Relaxed point defects in RhInHf2 (P4/mmm)

Each is one defect in a periodic cell, named by the atoms that it adds and removes. Nearby atoms may have rearranged, and its site needn't be the most stable one. Unless it was free, the lattice is the bulk crystal's, which may come from another functional.

One Hf vacancy (Hf23In12Rh12, net moment 3.8 μB), relaxed in r2SCAN:
47
Lattice="-6.1126 0 8.2701 -3.0563 6.1126 -8.2701 -6.1126 0 -16.5401" pbc="T T T"
Hf -7.652 4.594 -18.385
Hf -10.677 4.547 -18.347
Rh -12.21 6.087 -16.643
Rh -9.142 3.049 -16.525
Rh -6.111 6.103 -16.47
Hf -7.291 1.528 -14.862
Hf -13.754 4.864 -14.827
Hf -10.681 4.604 -14.714
Hf -7.649 4.569 -14.708
In -9.143 0.011 -12.404
In -6.101 0.008 -12.399
In -9.143 3.045 -12.404
In -6.101 3.049 -12.399
In -12.224 3.055 -12.439
Hf -10.694 1.528 -10.085
Hf -7.584 1.528 -10.095
Hf -10.7 4.621 -10.061
Hf -7.621 4.622 -10.077
Hf -4.595 4.575 -10.114
Hf -4.543 1.528 -10.024
Rh -12.238 3.081 -8.381
Rh -9.153 3.081 -8.373
Rh -6.135 -0.001 -8.262
Rh -6.135 3.057 -8.262
Rh -3.055 3.066 -8.2
Rh -9.172 6.106 -8.186
Hf -7.99 1.528 -6.572
Hf -10.698 4.305 -6.557
Hf -4.718 1.528 -6.492
Hf -7.625 4.565 -6.444
Hf -4.593 4.6 -6.438
In -3.055 0.003 -4.176
In -3.055 3.053 -4.176
In -9.174 0.007 -4.12
In -6.136 0.016 -4.137
In -9.174 3.05 -4.12
In -6.136 3.041 -4.137
Hf -7.638 1.528 -1.787
Hf -4.629 1.528 -1.779
Hf -1.587 1.528 -1.836
Hf -7.643 4.548 -1.791
Rh -9.182 6.087 -0.111
Rh -3.029 0.007 0.015
Rh -6.116 3.063 0.085
Hf -7.643 1.528 1.765
Hf -4.448 1.528 1.789
In -6.111 0.001 4.101
